Relaxed structures from a DFT study of N on P's site at the coherent twin boundary on (111) in InP (F-43m); a rotation twin

They can include metastable forms, forms that only their symmetry keeps from distorting, and reference structures, such as a clean host or a free molecule. Many lattices were held, and may come from another functional. Learned potentials proposed many of the starting structures, and made any amorphous part.

A periodic cell with the fault and a point defect at one site (120 In, 1 N and 119 P atoms), relaxed in r2SCAN:
240
Lattice="12.6145 -7.283 0 0 14.566 0 0 0 34.3467" pbc="T T T"
In 6.312 -3.642 0
In 10.525 -3.648 0.027
In 0.004 0.003 0.016
In 4.203 0.002 0.017
In 8.413 -0.002 0.001
In 2.103 3.639 0.017
In 6.296 3.635 0.028
In 10.509 3.641 0.001
In 0.002 7.287 0
In 4.205 7.287 0.001
In 8.408 7.281 0.001
In 2.103 10.939 0.027
P 10.539 -3.657 2.611
P 6.315 -3.644 2.575
P 0.002 0.001 2.596
P 4.203 0.001 2.597
P 8.417 -0.004 2.576
P 2.103 3.64 2.597
P 6.281 3.626 2.612
P 10.505 3.638 2.576
P 0.001 7.291 2.575
P 4.205 7.291 2.576
P 8.404 7.279 2.576
P 2.103 10.956 2.611
In 8.417 -4.86 3.437
In 6.314 -1.217 3.431
In 10.52 -1.217 3.437
In 8.404 2.423 3.437
In 2.103 6.076 3.431
In 6.3 6.067 3.437
In 10.507 6.066 3.431
In -0.001 9.719 3.437
In 4.206 9.719 3.437
In 2.103 -1.18 3.5
In 0.03 2.411 3.5
In 4.176 2.411 3.501
P 6.314 -1.218 6.001
P 10.52 -1.215 6.011
P 8.405 2.421 6.012
P 12.61 2.435 6.011
P 2.102 6.076 6.001
P 6.299 6.068 6.012
P 10.505 6.065 6.002
P 4.208 9.717 6.011
P 8.414 9.703 6.012
P 2.102 -1.16 6.093
P 0.046 2.4 6.093
P 4.158 2.401 6.094
In 4.209 -2.421 6.873
In 8.415 -2.432 6.863
In 6.303 1.206 6.874
In 10.512 1.214 6.875
In 0.008 4.856 6.873
In 4.196 4.856 6.874
In 8.404 4.852 6.864
In 12.61 4.862 6.874
In 2.102 8.503 6.863
In 6.307 8.496 6.875
In 10.515 8.489 6.873
In 2.102 1.214 7.177
P 10.601 -6.077 9.448
P 8.425 -2.438 9.443
P 4.164 -2.347 9.448
N 2.101 1.214 9.442
P 6.216 1.206 9.448
P 0.049 4.779 9.448
P 4.153 4.78 9.448
P 8.392 4.845 9.444
P 2.101 8.514 9.443
P 0.039 12.219 9.449
P 10.512 1.213 9.456
P 6.306 8.497 9.456
In 2.101 -0.925 10.187
In 0.249 2.282 10.187
In 3.953 2.282 10.186
In 8.458 -4.875 10.289
In 6.316 -1.222 10.292
In 10.552 -1.249 10.289
In 8.359 2.406 10.289
In 6.264 6.035 10.289
In 2.1 6.08 10.292
In 10.5 6.062 10.293
In 0.008 9.762 10.289
In 4.195 9.763 10.289
P 2.102 -1.16 12.782
P 0.046 2.399 12.783
P 4.156 2.399 12.782
P 6.306 -1.215 12.868
P 10.525 -1.22 12.861
P 8.398 2.417 12.861
P 12.611 2.44 12.861
P 2.101 6.067 12.868
P 6.292 6.063 12.861
P 10.512 6.069 12.868
P 4.207 9.724 12.861
P 8.419 9.7 12.861
In 10.55 -3.666 13.666
In 6.317 -3.642 13.72
In 0.008 0.004 13.719
In 4.195 0.004 13.718
In 8.413 -0.012 13.718
In 2.101 3.63 13.718
In 6.267 3.617 13.665
In 10.499 3.642 13.718
In 0.005 7.291 13.72
In 4.196 7.291 13.718
In 8.404 7.271 13.718
In 2.101 10.969 13.666
P 10.53 -3.652 16.255
P 6.313 -3.644 16.295
P 0.001 0 16.293
P 4.204 0 16.292
P 8.414 -0.004 16.295
P 2.102 3.639 16.292
P 6.29 3.631 16.255
P 10.507 3.639 16.294
P 0.001 7.289 16.295
P 4.203 7.288 16.295
P 8.405 7.279 16.294
P 2.103 10.945 16.255
In 10.511 -6.07 17.147
In 4.206 -2.429 17.147
In 8.427 -2.438 17.137
In 6.308 1.213 17.146
In 8.393 4.845 17.136
In 0 4.856 17.147
In 4.205 4.855 17.147
In 2.102 8.516 17.137
In -0.001 12.137 17.147
In 2.102 1.213 17.156
In 10.511 1.213 17.157
In 6.307 8.496 17.158
P 10.512 -6.069 19.725
P 4.205 -2.428 19.725
P 8.417 -2.433 19.718
P 2.103 1.213 19.732
P 6.308 1.214 19.725
P 10.512 1.213 19.734
P 0 4.855 19.725
P 4.206 4.855 19.725
P 8.403 4.851 19.718
P 2.102 8.505 19.718
P 6.307 8.496 19.734
P 0.001 12.138 19.725
In 8.411 -4.856 20.591
In 2.103 -1.215 20.59
In 6.312 -1.217 20.579
In 10.513 -1.216 20.591
In -0.001 2.428 20.59
In 4.205 2.427 20.59
In 8.408 2.427 20.591
In 2.103 6.074 20.579
In 6.307 6.067 20.591
In 10.507 6.066 20.58
In 0 9.712 20.591
In 4.204 9.711 20.591
P 8.411 -4.856 23.168
P 2.103 -1.214 23.167
P 6.309 -1.214 23.159
P 10.513 -1.214 23.168
P 0.001 2.428 23.167
P 4.205 2.427 23.167
P 8.41 2.428 23.168
P 2.103 6.071 23.159
P 6.307 6.069 23.168
P 10.511 6.068 23.16
P 0.001 9.711 23.168
P 4.205 9.711 23.168
In 6.308 -3.64 24.031
In 10.513 -3.642 24.034
In 4.207 -0.001 24.031
In 8.409 -0.001 24.032
In 2.103 3.644 24.031
In 6.307 3.641 24.033
In 10.512 3.643 24.033
In 0.002 7.283 24.031
In 4.204 7.283 24.032
In 8.411 7.282 24.033
In 12.613 7.282 24.03
In 2.103 10.925 24.033
P 6.309 -3.64 26.616
P 10.514 -3.641 26.617
P -0.001 -0.001 26.616
P 4.207 -0.001 26.617
P 8.41 0 26.617
P 2.103 3.644 26.617
P 6.307 3.641 26.617
P 10.512 3.643 26.617
P 0.002 7.284 26.616
P 4.205 7.284 26.617
P 8.41 7.282 26.617
P 2.103 10.926 26.617
In 8.412 -4.855 27.476
In 2.103 -1.212 27.476
In 6.309 -1.214 27.481
In 10.514 -1.214 27.476
In 0.002 2.427 27.476
In 4.205 2.428 27.476
In 8.409 2.428 27.476
In 2.103 6.071 27.482
In 6.307 6.069 27.476
In 10.512 6.069 27.482
In 0.001 9.712 27.476
In 4.206 9.712 27.476
P 8.413 -4.856 30.053
P 2.103 -1.213 30.054
P 6.311 -1.215 30.06
P 10.516 -1.215 30.053
P 0.002 2.427 30.054
P 4.205 2.428 30.054
P 8.408 2.427 30.054
P 2.103 6.073 30.06
P 6.306 6.068 30.054
P 10.51 6.068 30.06
P 0.001 9.714 30.053
P 4.206 9.714 30.053
In 10.515 -6.069 30.919
In 4.205 -2.425 30.919
In 8.417 -2.43 30.92
In 2.104 1.214 30.917
In 6.307 1.214 30.919
In 10.513 1.214 30.91
In 0.002 4.854 30.919
In 4.205 4.854 30.919
In 8.405 4.853 30.92
In 2.104 8.504 30.92
In 6.308 8.498 30.91
In 0.001 12.141 30.919
P 10.515 -6.071 33.498
P 4.206 -2.424 33.498
P 8.423 -2.434 33.499
P 2.104 1.215 33.495
P 6.306 1.212 33.498
P 10.513 1.215 33.485
P 8.398 4.849 33.499
P 0.004 4.855 33.498
P 4.203 4.855 33.498
P 2.104 8.511 33.499
P 6.308 8.497 33.485
P 0 12.142 33.498

A periodic cell with the fault and a point defect at one site (120 In, 1 N and 119 P atoms), relaxed in r2SCAN:
240
Lattice="12.6145 -7.283 0 0 14.566 0 0 0 34.3467" pbc="T T T"
In 6.309 -3.636 0.005
In 10.516 -3.645 0.005
In 8.412 -0.001 0.004
In 10.509 3.638 0.005
In 0.006 7.281 0.005
In 4.205 7.285 0.004
In 8.405 7.281 0.005
In 12.613 7.282 0.003
In 2.102 10.93 0.005
In 4.205 0.035 0.061
In 2.133 3.624 0.061
In 6.278 3.624 0.06
P 6.309 -3.64 2.58
P 10.513 -3.644 2.58
P 0.007 0.004 2.575
P 8.403 0.004 2.576
P 10.512 3.639 2.579
P 0.002 7.284 2.579
P 4.205 7.275 2.576
P 8.407 7.283 2.58
P 2.101 10.927 2.58
P 4.206 0.06 2.654
P 2.155 3.612 2.654
P 6.256 3.612 2.654
In 8.41 -4.856 3.443
In 2.113 -1.212 3.435
In 6.298 -1.213 3.435
In 10.506 -1.211 3.421
In 0.007 2.435 3.435
In 8.405 2.435 3.435
In 2.099 6.061 3.435
In 6.311 6.06 3.435
In 10.519 6.073 3.42
In 0 9.711 3.443
In 4.205 9.704 3.421
In 4.206 2.428 3.746
P 8.411 -4.856 6.018
P 10.499 -1.206 5.993
P 2.147 -1.132 6.003
P 6.265 -1.134 6.003
P 0.093 2.426 6.003
N 4.207 2.428 6.009
P 8.319 2.426 6.003
P 2.15 5.992 6.003
P 6.26 5.991 6.004
P 10.527 6.078 5.993
P 0 9.712 6.018
P 4.206 9.695 5.993
In 12.609 -2.424 6.837
In 2.356 1.36 6.763
In 6.057 1.359 6.764
In 4.205 4.565 6.764
In 8.417 4.86 6.837
In 4.206 12.131 6.837
In 10.564 -6.055 6.853
In 8.374 -2.392 6.853
In 10.463 1.228 6.853
In 2.116 8.448 6.853
In 6.294 8.447 6.853
In 0.038 12.176 6.853
P 10.526 -6.063 9.432
P 8.399 -2.42 9.432
P 12.606 -2.422 9.42
P 2.153 1.243 9.366
P 6.259 1.243 9.366
P 10.5 1.22 9.432
P 4.206 4.798 9.366
P 8.42 4.861 9.419
P 2.104 8.484 9.432
P 6.307 8.483 9.432
P 0.012 12.147 9.432
P 4.205 12.128 9.42
In 8.411 -4.856 10.277
In 2.119 -1.186 10.253
In 6.293 -1.187 10.252
In 10.506 -1.21 10.285
In 0.032 2.428 10.253
In 8.38 2.429 10.252
In 2.118 6.043 10.252
In 6.293 6.042 10.252
In 10.519 6.073 10.286
In 0 9.712 10.276
In 4.205 9.704 10.285
In 4.206 2.428 10.353
P 2.106 -1.202 12.837
P 6.306 -1.201 12.836
P 0.012 2.426 12.837
P 8.4 2.425 12.837
P 2.112 6.062 12.836
P 6.3 6.062 12.837
P 8.41 -4.855 12.853
P 10.513 -1.213 12.859
P 4.206 2.428 12.909
P 10.513 6.07 12.86
P 0.001 9.711 12.853
P 4.206 9.712 12.859
In 6.309 -3.631 13.704
In 10.52 -3.646 13.705
In 0.004 0.003 13.713
In 4.206 -0.009 13.731
In 8.408 0.003 13.713
In 2.095 3.648 13.731
In 6.317 3.647 13.73
In 10.505 3.637 13.705
In 0.01 7.279 13.704
In 4.206 7.28 13.713
In 8.402 7.28 13.706
In 2.102 10.934 13.705
P 6.307 -3.637 16.285
P 10.516 -3.642 16.286
P 0.001 0.001 16.291
P 4.205 -0.003 16.306
P 8.41 0.001 16.291
P 2.1 3.644 16.306
P 6.311 3.644 16.305
P 10.51 3.64 16.286
P 0.003 7.282 16.285
P 4.205 7.283 16.291
P 8.407 7.282 16.286
P 2.103 10.928 16.286
In 10.51 -6.07 17.149
In 8.411 -2.429 17.149
In 10.515 1.213 17.149
In 12.613 4.855 17.149
In 2.102 8.5 17.149
In 6.308 8.5 17.149
In 12.611 -2.425 17.16
In 2.101 1.213 17.16
In 6.309 1.214 17.16
In 4.205 4.858 17.16
In 8.414 4.858 17.16
In 4.205 12.135 17.16
P 10.511 -6.069 19.729
P 8.41 -2.428 19.729
P 12.612 -2.427 19.737
P 2.101 1.214 19.737
P 6.307 1.214 19.737
P 10.512 1.213 19.729
P 4.205 4.856 19.737
P 8.411 4.857 19.738
P 2.102 8.498 19.729
P 6.307 8.498 19.729
P -0.001 12.138 19.729
P 4.204 12.136 19.737
In 8.409 -4.856 20.593
In 12.612 -4.856 20.596
In 6.308 -1.215 20.595
In 10.509 -1.213 20.596
In 4.204 2.427 20.597
In 8.411 2.427 20.595
In 2.101 6.071 20.595
In 6.307 6.072 20.595
In 10.514 6.071 20.596
In -0.001 9.711 20.593
In 4.204 9.708 20.596
In 2.1 13.351 20.595
P 8.409 -4.856 23.171
P 12.613 -4.857 23.173
P 6.307 -1.214 23.173
P 10.51 -1.214 23.173
P 4.204 2.427 23.174
P 8.409 2.426 23.173
P 2.102 6.07 23.173
P 6.305 6.07 23.173
P 10.512 6.069 23.173
P -0.001 9.711 23.171
P 4.204 9.709 23.173
P 2.1 13.352 23.173
In 6.306 -3.642 24.038
In 10.511 -3.642 24.039
In 4.204 -0.002 24.038
In 8.409 -0.001 24.044
In 12.613 0 24.038
In 2.1 3.642 24.038
In 6.307 3.641 24.037
In 10.511 3.641 24.038
In 4.204 7.283 24.043
In 8.408 7.282 24.039
In 12.613 7.282 24.043
In 2.101 10.924 24.038
P 6.306 -3.64 26.622
P 10.513 -3.643 26.623
P 4.204 -0.001 26.623
P 8.411 -0.002 26.629
P 2.101 3.641 26.623
P 6.307 3.641 26.622
P 10.51 3.64 26.622
P 0 7.282 26.622
P 4.204 7.285 26.629
P 8.407 7.282 26.623
P 12.611 7.281 26.629
P 2.102 10.926 26.623
In 8.409 -4.855 27.48
In 2.102 -1.213 27.485
In 6.306 -1.214 27.486
In 10.516 -1.217 27.488
In 0 2.427 27.486
In 4.204 2.427 27.481
In 8.408 2.428 27.485
In 2.102 6.068 27.485
In 6.306 6.068 27.485
In 10.506 6.066 27.487
In -0.001 9.71 27.48
In 4.204 9.716 27.488
P 8.409 -4.856 30.055
P 2.102 -1.212 30.064
P 6.307 -1.212 30.064
P 10.523 -1.221 30.066
P 0.001 2.426 30.064
P 4.204 2.427 30.058
P 8.408 2.426 30.063
P 2.104 6.068 30.063
P 6.305 6.068 30.063
P 10.5 6.062 30.066
P 0 9.71 30.055
P 4.205 9.724 30.066
In 4.205 -2.414 30.941
In 8.413 -2.428 30.916
In 2.105 1.215 30.925
In 6.304 1.216 30.925
In 10.514 1.211 30.916
In 0.012 4.849 30.941
In 8.398 4.849 30.941
In 4.205 4.852 30.925
In 12.611 4.855 30.916
In 2.104 8.499 30.916
In 6.306 8.499 30.916
In 10.51 8.494 30.916
P 4.205 -2.398 33.525
P 8.415 -2.428 33.491
P 2.104 1.215 33.504
P 6.305 1.215 33.504
P 10.516 1.21 33.491
P 0.025 4.841 33.525
P 8.385 4.841 33.525
P 4.205 4.853 33.504
P 12.61 4.854 33.491
P 2.105 8.502 33.491
P 6.306 8.502 33.491
P 10.509 8.493 33.491

A periodic cell with the fault and a point defect at one site (120 In, 1 N and 119 P atoms), relaxed in r2SCAN:
240
Lattice="12.6145 -7.283 0 0 14.566 0 0 0 34.3467" pbc="T T T"
In 6.308 -3.638 0.005
In 10.516 -3.644 0.006
In 0.001 0 0.003
In 4.206 -0.001 0.002
In 8.41 0 0.003
In 2.102 3.641 0.002
In 6.309 3.641 0.002
In 10.51 3.639 0.006
In 0.004 7.28 0.005
In 4.206 7.282 0.003
In 8.407 7.281 0.006
In 2.103 10.927 0.006
P 6.308 -3.634 2.584
P 10.52 -3.647 2.584
P 4.205 -0.002 2.58
P 8.411 -0.001 2.581
P 2.102 3.641 2.58
P 6.308 3.641 2.58
P 10.505 3.636 2.584
P 0.008 7.279 2.584
P 4.205 7.284 2.581
P 8.402 7.278 2.584
P 2.102 10.933 2.584
P -0.001 14.565 2.58
In 8.41 -4.856 3.435
In 10.515 -1.216 3.437
In 4.205 2.427 3.432
In 10.51 6.067 3.436
In 0 9.71 3.435
In 4.205 9.713 3.436
In 2.102 -1.205 3.453
In 6.309 -1.206 3.453
In 0.008 2.422 3.453
In 8.402 2.422 3.453
In 2.111 6.065 3.452
In 6.299 6.065 3.453
P 8.41 -4.856 6.01
P 2.104 -1.196 6.033
P 6.306 -1.197 6.032
P 10.514 -1.215 6.011
P 0.017 2.419 6.033
P 4.205 2.427 6.009
P 8.393 2.419 6.033
P 2.117 6.058 6.032
P 6.292 6.058 6.033
P 10.511 6.068 6.011
P 0 9.71 6.01
P 4.205 9.711 6.011
In 10.515 -6.069 6.873
In 4.205 -2.428 6.877
In 8.408 -2.427 6.872
In 2.13 1.229 6.93
In 6.28 1.228 6.929
In 10.51 1.214 6.873
In 4.205 4.824 6.929
In 0.001 4.854 6.877
In 8.409 4.855 6.877
In 2.103 8.494 6.872
In 6.307 8.494 6.873
In 0.002 12.139 6.872
P 10.513 -6.07 9.454
P 4.205 -2.421 9.455
P 8.409 -2.427 9.454
P 2.154 1.243 9.528
P 6.257 1.243 9.527
P 10.511 1.213 9.454
P 4.204 4.796 9.527
P 0.006 4.851 9.456
P 8.403 4.852 9.456
P 2.103 8.496 9.454
P 6.306 8.496 9.454
P 0 12.139 9.454
In 8.409 -4.856 10.312
In 2.097 -1.207 10.309
In 6.312 -1.207 10.309
In 10.518 -1.218 10.302
In 0.004 2.419 10.309
In 8.405 2.419 10.309
In 2.112 6.069 10.309
In 6.297 6.069 10.309
In 10.506 6.065 10.302
In 0 9.71 10.312
In 4.204 9.717 10.302
In 4.205 2.427 10.613
P 8.411 -4.855 12.886
P 10.525 -1.22 12.875
P 2.148 -1.136 12.878
P 6.264 -1.136 12.877
P 0.091 2.428 12.878
N 4.206 2.427 12.874
P 8.32 2.429 12.877
P 2.148 5.991 12.877
P 6.263 5.992 12.877
P 10.501 6.063 12.876
P 0 9.711 12.886
P 4.205 9.725 12.875
In 4.206 0.289 13.624
In 2.354 3.496 13.624
In 6.057 3.497 13.624
In 10.561 -3.658 13.722
In 6.298 -3.591 13.721
In 8.415 -0.002 13.718
In 10.464 3.625 13.722
In 0.039 7.25 13.721
In 8.371 7.249 13.722
In 4.205 7.288 13.718
In 12.612 7.281 13.72
In 2.112 10.975 13.721
P 4.205 0.055 16.219
P 2.15 3.615 16.219
P 6.26 3.615 16.219
P 10.522 -3.65 16.294
P 6.311 -3.628 16.293
P 0.003 0.002 16.297
P 8.408 0.002 16.296
P 10.503 3.633 16.294
P 0.013 7.28 16.293
P 4.205 7.281 16.296
P 8.398 7.28 16.294
P 2.1 10.937 16.294
In 4.205 -2.384 17.099
In 0.038 4.834 17.099
In 8.372 4.834 17.1
In 8.421 -2.425 17.151
In 2.111 1.218 17.154
In 6.3 1.219 17.153
In 10.515 1.204 17.151
In 4.205 4.847 17.153
In 12.604 4.858 17.151
In 2.11 8.505 17.15
In 6.3 8.505 17.151
In 10.51 8.486 17.151
P 4.205 -2.408 19.689
P 8.415 -2.429 19.727
P 2.104 1.214 19.727
P 6.306 1.214 19.727
P 10.516 1.21 19.727
P 0.017 4.846 19.689
P 8.393 4.845 19.689
P 4.205 4.854 19.727
P 12.61 4.854 19.727
P 2.104 8.502 19.727
P 6.306 8.502 19.727
P 10.509 8.493 19.727
In 8.41 -4.856 20.588
In 6.307 -1.215 20.58
In 10.528 -1.224 20.569
In -0.001 2.428 20.58
In 4.205 2.428 20.589
In 8.411 2.428 20.58
In 2.101 6.07 20.58
In 6.308 6.07 20.58
In 10.495 6.059 20.57
In 0 9.711 20.588
In 4.205 9.729 20.569
In 2.102 13.351 20.58
P 10.518 -1.218 23.15
P 4.204 9.718 23.15
P 8.41 -4.856 23.164
P 2.103 -1.215 23.158
P 6.307 -1.214 23.157
P 0 2.428 23.158
P 4.204 2.427 23.165
P 8.41 2.428 23.157
P 2.101 6.069 23.157
P 6.308 6.069 23.157
P 10.506 6.065 23.151
P 0 9.711 23.164
In 6.307 -3.641 24.025
In 10.513 -3.642 24.027
In 4.205 -0.001 24.027
In 8.414 -0.003 24.016
In 2.101 3.642 24.027
In 6.308 3.642 24.026
In 10.511 3.641 24.027
In 0 7.282 24.025
In 4.204 7.287 24.016
In 8.409 7.282 24.027
In 12.61 7.28 24.017
In 2.103 10.925 24.027
P 6.307 -3.642 26.61
P 10.513 -3.642 26.611
P 4.205 -0.001 26.611
P 8.411 -0.001 26.603
P 2.102 3.642 26.611
P 6.309 3.641 26.61
P 10.512 3.641 26.611
P 0 7.282 26.61
P 4.205 7.284 26.603
P 8.41 7.282 26.611
P 2.103 10.924 26.611
P -0.001 14.565 26.604
In 8.41 -4.856 27.471
In 2.101 -1.214 27.47
In 6.31 -1.214 27.469
In 10.512 -1.214 27.471
In 0 2.426 27.47
In 4.206 2.428 27.47
In 8.411 2.425 27.469
In 2.104 6.071 27.469
In 6.306 6.07 27.469
In 10.513 6.069 27.471
In 0.001 9.71 27.471
In 4.206 9.71 27.471
P 8.41 -4.856 30.049
P 2.101 -1.214 30.048
P 6.309 -1.215 30.047
P 10.512 -1.214 30.048
P 0 2.426 30.048
P 4.206 2.427 30.047
P 8.411 2.426 30.048
P 2.104 6.07 30.047
P 6.307 6.07 30.047
P 10.513 6.069 30.049
P 0.001 9.71 30.049
P 4.206 9.709 30.048
In 10.512 -6.07 30.912
In 4.206 -2.428 30.907
In 8.411 -2.429 30.912
In 2.103 1.213 30.909
In 6.308 1.213 30.91
In 10.514 1.213 30.912
In 0.001 4.855 30.907
In 4.206 4.855 30.91
In 8.41 4.854 30.907
In 2.103 8.497 30.912
In 6.308 8.497 30.912
In 0 12.137 30.912
P 4.205 -2.428 33.486
P 8.413 -2.429 33.49
P 2.103 1.213 33.488
P 6.308 1.213 33.488
P 10.515 1.211 33.491
P 0.001 4.854 33.486
P 4.205 4.855 33.488
P 8.41 4.855 33.486
P 12.613 4.854 33.491
P 2.104 8.499 33.49
P 6.307 8.499 33.491
P 10.511 8.494 33.491

A periodic cell with the fault and a point defect at one site (120 In, 1 N and 119 P atoms), relaxed in r2SCAN:
240
Lattice="12.6145 -7.283 0 0 14.566 0 0 0 34.3467" pbc="T T T"
In 10.508 -3.65 0.003
In 4.2 0.008 0.003
In 8.411 0 0.008
In 2.107 3.633 0.003
In 10.522 3.642 0.003
In 4.205 7.283 0.008
In 8.415 7.291 0.003
In 2.093 10.925 0.003
In 0 0 0.306
P 10.557 -3.721 2.571
P 4.113 -0.001 2.572
P 8.409 -0.001 2.582
P 2.055 3.562 2.571
P 6.319 3.648 2.567
P 10.555 3.719 2.572
P -0.001 7.267 2.567
P 4.203 7.282 2.582
P 8.499 7.282 2.571
N 12.612 7.281 2.569
P 6.293 10.931 2.567
P 2.056 11.002 2.571
In -0.001 2.136 3.32
In 10.761 6.213 3.321
In 1.85 13.497 3.32
In 8.404 -4.853 3.408
In 10.521 -1.266 3.416
In 6.257 -1.198 3.416
In 4.209 2.43 3.409
In 8.448 2.461 3.416
In 2.091 6.017 3.416
In 6.355 6.085 3.416
In -0.001 9.704 3.409
In 4.165 9.744 3.416
P 12.613 -4.912 5.914
P 10.558 6.095 5.915
P 2.053 13.379 5.914
P 6.296 -1.206 5.987
P 10.508 -1.228 5.987
P 4.201 2.425 5.986
P 8.421 2.43 5.987
P 12.613 2.431 5.986
P 2.104 6.055 5.987
P 6.315 6.078 5.987
P 4.19 9.714 5.987
P 8.412 9.708 5.985
In 12.613 -2.472 6.796
In 8.398 -2.433 6.846
In 6.307 1.225 6.846
In 10.521 1.206 6.846
In 4.215 4.85 6.846
In 8.446 4.876 6.797
In 2.091 8.489 6.846
In 6.305 8.509 6.846
In 4.166 12.159 6.797
In 2.094 1.209 6.852
In 12.613 4.863 6.853
In 10.518 8.492 6.852
P 8.402 -2.428 9.428
P 12.613 -2.447 9.392
P 2.102 1.214 9.432
P 6.31 1.218 9.428
P 10.513 1.207 9.428
P 4.21 4.855 9.428
P 8.424 4.863 9.393
P 12.613 4.853 9.433
P 2.098 8.49 9.428
P 6.302 8.501 9.428
P 10.51 8.497 9.433
P 4.187 12.147 9.392
In 12.613 -4.858 10.291
In 6.293 -1.215 10.273
In 10.517 -1.226 10.272
In 4.207 2.429 10.287
In 8.415 2.437 10.272
In 12.613 2.423 10.287
In 2.095 6.057 10.272
In 6.318 6.069 10.272
In 10.512 6.069 10.291
In 4.197 9.721 10.273
In 8.405 9.712 10.287
In 2.099 13.352 10.291
P 8.408 -4.855 12.864
P 2.102 -1.214 12.866
P 6.302 -1.216 12.852
P 10.515 -1.218 12.852
P -0.001 2.427 12.866
P 4.205 2.428 12.864
P 8.41 2.432 12.852
P 2.098 6.065 12.852
P 6.311 6.067 12.852
P 10.511 6.069 12.866
P -0.001 9.709 12.864
P 4.203 9.715 12.852
In 6.305 -3.641 13.722
In 10.511 -3.641 13.725
In -0.001 0 13.726
In 4.205 0 13.725
In 8.409 -0.001 13.706
In 2.103 3.642 13.725
In 6.308 3.642 13.722
In 10.511 3.64 13.725
In -0.001 7.28 13.722
In 4.204 7.282 13.706
In 8.408 7.283 13.725
In 2.102 10.923 13.725
P 6.307 -3.641 16.3
P 10.512 -3.64 16.302
P 0.001 0 16.303
P 4.206 0.001 16.302
P 8.41 0 16.289
P 2.103 3.642 16.302
P 6.309 3.642 16.3
P 10.512 3.641 16.303
P 0.001 7.282 16.3
P 4.206 7.283 16.289
P 8.409 7.283 16.303
P 2.103 10.924 16.302
In 10.512 -6.068 17.163
In 4.205 -2.427 17.163
In 8.409 -2.425 17.161
In 2.103 1.214 17.164
In 6.31 1.214 17.16
In 10.511 1.212 17.161
In 0.001 4.856 17.163
In 4.206 4.858 17.161
In 8.41 4.856 17.164
In 2.105 8.495 17.161
In 6.305 8.497 17.161
In 0.001 12.138 17.163
P 10.513 -6.068 19.741
P 4.206 -2.427 19.741
P 8.411 -2.425 19.74
P 2.104 1.215 19.741
P 6.31 1.214 19.739
P 10.512 1.214 19.74
P 0.002 4.856 19.741
P 4.207 4.858 19.74
P 8.411 4.856 19.741
P 2.105 8.497 19.74
P 6.307 8.497 19.74
P 0.002 12.139 19.741
In 8.41 -4.854 20.6
In 2.104 -1.213 20.603
In 6.308 -1.213 20.604
In 10.514 -1.213 20.604
In 0.001 2.429 20.603
In 4.207 2.429 20.6
In 8.411 2.429 20.604
In 2.104 6.07 20.604
In 6.309 6.07 20.604
In 10.513 6.07 20.602
In 0.001 9.711 20.6
In 4.206 9.712 20.604
P 8.413 -4.854 23.177
P 2.105 -1.213 23.18
P 6.308 -1.214 23.182
P 10.516 -1.213 23.181
P 0.002 2.429 23.18
P 4.206 2.428 23.177
P 8.411 2.431 23.182
P 2.103 6.07 23.182
P 6.311 6.069 23.182
P 10.514 6.07 23.179
P 0.002 9.713 23.177
P 4.208 9.714 23.182
In 6.313 -3.642 24.05
In 10.514 -3.641 24.047
In 0.002 0.001 24.044
In 4.206 0.002 24.047
In 8.412 0.001 24.042
In 2.104 3.642 24.047
In 6.305 3.641 24.05
In 10.515 3.643 24.047
In 0.002 7.289 24.05
In 4.207 7.284 24.042
In 8.413 7.285 24.047
In 2.103 10.926 24.047
P 6.321 -3.647 26.636
P 10.516 -3.64 26.632
P 0.002 0.001 26.628
P 4.205 0 26.632
P 8.412 0.002 26.624
P 2.103 3.642 26.632
P 6.298 3.636 26.635
P 10.514 3.645 26.632
P 0.002 7.298 26.636
P 4.207 7.285 26.624
P 8.413 7.283 26.632
P 2.105 10.928 26.632
In 8.424 -4.86 27.508
In 2.102 -1.211 27.493
In 6.311 -1.215 27.484
In 10.516 -1.209 27.483
In 0.002 2.426 27.493
In 4.195 2.422 27.508
In 8.409 2.429 27.483
In 2.103 6.073 27.483
In 6.308 6.068 27.483
In 10.517 6.072 27.493
In 0.002 9.726 27.508
In 4.21 9.712 27.483
P 8.437 -4.869 30.091
P 2.103 -1.212 30.072
P 6.312 -1.217 30.058
P 10.516 -1.208 30.058
P 0.002 2.427 30.071
P 4.181 2.414 30.091
P 8.406 2.428 30.058
P 2.102 6.075 30.058
P 6.306 6.066 30.058
P 10.515 6.071 30.071
P 0.002 9.741 30.091
P 4.212 9.711 30.058
In 4.209 -2.428 30.919
In 8.417 -2.428 30.918
In 6.305 1.211 30.918
In 10.513 1.22 30.918
In 0.002 4.859 30.919
In 4.201 4.854 30.918
In 8.409 4.855 30.919
In 2.105 8.503 30.918
In 6.313 8.494 30.918
In 10.544 -6.085 30.973
In 2.074 1.197 30.973
In 0.002 12.174 30.974
P 4.199 -2.424 33.491
P 8.412 -2.427 33.493
P 6.307 1.212 33.493
P 10.512 1.215 33.493
P 0 4.848 33.491
P 4.203 4.855 33.493
P 8.416 4.859 33.491
P 2.104 8.498 33.493
P 6.308 8.495 33.493
P 10.563 -6.098 33.566
P 2.052 1.184 33.566
P 0 12.197 33.566
In 6.302 -3.638 34.339
In 6.313 3.645 34.339
In 0.001 7.277 34.339
